Relaxed surfaces of LaThCo4B4 (P4/mmm)

Miller indices refer to the conventional cell with roughly a = 3.6 Å, c = 10.1 Å. A slab's termination, or an adsorbate's site, needn't be the most stable one. Unless it was free, the lattice is the bulk crystal's, which may come from another functional.

A (001) slab (16 B, 16 Co, 4 La and 4 Th atoms), relaxed in r2SCAN:
40
Lattice="5.0535 0 0 0 5.0535 0 0 0 35.8014" pbc="T T F"
La 0 0 8.167
B 2.527 0 9.577
B 0 2.527 9.577
Co 1.282 1.282 10.414
Co 3.771 1.282 10.414
Co 1.282 3.771 10.414
Co 3.771 3.771 10.414
B 0 0 11.305
B 2.527 2.527 11.361
Th 2.527 0 12.86
Th 0 2.527 12.86
B 0 0 14.402
B 2.527 2.527 14.398
Co 1.263 1.263 15.302
Co 3.791 1.263 15.302
Co 1.263 3.791 15.302
Co 3.791 3.791 15.302
B 2.527 0 16.148
B 0 2.527 16.148
La 0 0 17.899
La 2.527 2.527 17.902
B 2.527 0 19.653
B 0 2.527 19.653
Co 1.264 1.264 20.499
Co 3.79 1.264 20.499
Co 1.264 3.79 20.499
Co 3.79 3.79 20.499
B 0 0 21.403
B 2.527 2.527 21.399
Th 2.527 0 22.941
Th 0 2.527 22.941
B 0 0 24.44
B 2.527 2.527 24.496
Co 1.244 1.244 25.388
Co 3.809 1.244 25.388
Co 1.244 3.809 25.388
Co 3.809 3.809 25.388
B 2.527 0 26.225
B 0 2.527 26.225
La 2.527 2.527 27.634

A (001) slab (8 B, 8 Co, 2 La and 2 Th atoms), relaxed in r2SCAN with the first 10 atoms held:
20
Lattice="3.5734 0 0 0 3.5734 0 0 0 34.0528" pbc="T T F"
B 0 0 12.658
Co 1.787 0 13.558
Co 0 1.787 13.558
B 1.787 1.787 14.404
La 0 0 16.152
B 1.787 1.787 17.901
Co 1.787 0 18.746
Co 0 1.787 18.746
B 0 0 19.646
Th 1.787 1.787 21.192
B 1.787 1.787 7.985
Co 1.787 0 8.658
Co 0 1.787 8.658
B 0 0 9.51
Th 1.787 1.787 11.116
B 0 0 22.711
Co 1.787 0 23.614
Co 0 1.787 23.614
B 1.787 1.787 24.548
La 0 0 26.021
